Relaxed structures: In(101) on BeO(10−10) (wurtzite structure)

The metal film is strained to fit the substrate, and the learned potential PET-MAD placed it. DFT then relaxed the substrate's upper half and the film's two nearest planes, with the rest of the film rigid.

The strained film alone (28 In atoms), relaxed in r2SCAN+rVV10:
28
Lattice="0 8.7249 0 -8.06 -4.3624 0 0 0 29.6899" pbc="T T F"
In -2.805 -0.884 16.2
In -6.263 -0.266 16.2
In -0.485 1.615 16.209
In -3.937 2.232 16.218
In -7.397 2.876 16.199
In -1.657 4.729 16.196
In -5.093 5.342 16.206
In -6.572 -2.09 18.797
In -0.828 -0.224 18.799
In -4.274 0.396 18.808
In -7.725 1.031 18.795
In -1.954 2.9 18.799
In -5.419 3.515 18.801
In -3.122 6.005 18.802
In -4.765 -1.533 21.286
In -2.462 0.96 21.286
In -5.916 1.583 21.286
In -0.159 3.453 21.286
In -3.613 4.076 21.286
In -7.067 4.699 21.286
In -1.31 6.569 21.286
In -3.032 -0.97 23.985
In -6.486 -0.347 23.985
In -0.729 1.523 23.985
In -4.183 2.146 23.985
In -7.638 2.769 23.985
In -1.881 4.639 23.985
In -5.335 5.262 23.985

The substrate's slab alone (48 Be and 48 O atoms), relaxed in r2SCAN+rVV10:
96
Lattice="0 8.7249 0 -8.06 -4.3624 0 0 0 29.6899" pbc="T T F"
O -5.374 -2.309 5.5
O -5.374 2.053 5.5
O -2.688 2.053 5.5
O -0.001 2.053 5.5
O -2.688 6.415 5.5
O -0.001 6.415 5.5
Be -5.374 -0.842 5.75
Be -2.687 -0.842 5.75
Be -5.374 3.52 5.75
Be -2.687 3.52 5.75
Be -0.001 3.52 5.75
Be -0.001 7.883 5.75
Be -6.717 -2.868 6.079
Be -6.717 1.495 6.079
Be -4.031 1.495 6.079
Be -1.344 1.495 6.079
Be -4.031 5.857 6.079
Be -1.344 5.857 6.079
O -6.718 -0.151 6.15
O -4.031 -0.152 6.15
O -1.344 -0.151 6.15
O -6.718 4.211 6.15
O -4.031 4.211 6.15
O -1.344 4.211 6.15
O -6.717 -2.709 7.819
Be -6.717 0.046 7.84
Be -4.03 0.046 7.84
Be -1.344 0.046 7.84
O -6.717 1.653 7.819
O -4.03 1.653 7.819
O -1.343 1.653 7.819
Be -6.717 4.408 7.84
Be -4.03 4.408 7.84
Be -1.344 4.408 7.84
O -4.03 6.016 7.819
O -1.343 6.016 7.819
Be -5.373 -2.176 8.544
O -5.373 -0.529 8.544
O -2.687 -0.528 8.544
Be -5.373 2.186 8.544
Be -2.687 2.186 8.544
Be 0 2.186 8.544
O -5.373 3.834 8.544
O -2.687 3.834 8.544
O 0 3.834 8.544
Be -2.687 6.549 8.544
Be 0 6.549 8.544
O 0 8.196 8.544
O -5.376 -2.712 10.136
Be -5.376 0.004 10.136
Be -2.689 0.004 10.136
Be -0.003 0.004 10.136
O -5.376 1.651 10.136
O -2.689 1.651 10.136
O -0.003 1.651 10.136
Be -5.376 4.367 10.136
Be -2.689 4.367 10.136
Be -0.003 4.367 10.136
O -2.689 6.013 10.136
O -0.003 6.013 10.136
Be -6.72 -2.138 10.828
Be -4.033 -2.138 10.828
O -6.719 -0.531 10.845
O -4.033 -0.531 10.845
O -1.346 -0.531 10.845
Be -6.72 2.225 10.828
Be -4.033 2.225 10.828
Be -1.346 2.225 10.828
O -6.719 3.831 10.845
O -4.033 3.831 10.845
O -1.346 3.831 10.845
Be -1.346 6.587 10.828
O -6.72 -2.336 12.523
O -6.72 2.027 12.523
O -4.034 2.027 12.523
O -1.347 2.026 12.523
O -4.034 6.389 12.523
O -1.347 6.389 12.523
Be -6.72 -0.692 12.6
Be -4.034 -0.692 12.6
Be -1.347 -0.692 12.6
Be -6.72 3.671 12.6
Be -4.034 3.671 12.6
Be -1.347 3.671 12.6
Be -5.377 1.335 12.916
Be -2.691 1.335 12.916
Be -0.004 1.335 12.916
Be -5.377 5.698 12.916
Be -2.691 5.698 12.916
Be -0.004 5.698 12.916
O -5.377 -0.131 13.167
O -2.69 -0.131 13.167
O -5.377 4.232 13.167
O -2.69 4.232 13.167
O -0.004 4.232 13.167
O -0.004 8.594 13.167

The strained film alone (28 In atoms), relaxed in r2SCAN+rVV10:
28
Lattice="0 8.7249 0 -8.06 -4.3624 0 0 0 29.6899" pbc="T T F"
In -2.658 -0.79 15.67
In -6.113 -0.166 15.67
In -0.355 1.703 15.671
In -3.81 2.327 15.671
In -7.264 2.95 15.671
In -1.507 4.819 15.671
In -4.961 5.442 15.671
In -6.586 -2.036 18.263
In -0.828 -0.167 18.263
In -4.283 0.456 18.263
In -7.737 1.08 18.263
In -1.98 2.949 18.263
In -5.434 3.573 18.263
In -3.131 6.065 18.263
In -4.846 -1.481 20.752
In -2.543 1.012 20.752
In -5.997 1.635 20.752
In -0.24 3.505 20.752
In -3.694 4.128 20.752
In -7.148 4.752 20.752
In -1.391 6.621 20.752
In -3.113 -0.918 23.451
In -6.567 -0.295 23.451
In -0.81 1.575 23.451
In -4.264 2.198 23.451
In -7.719 2.821 23.451
In -1.961 4.691 23.451
In -5.416 5.314 23.451
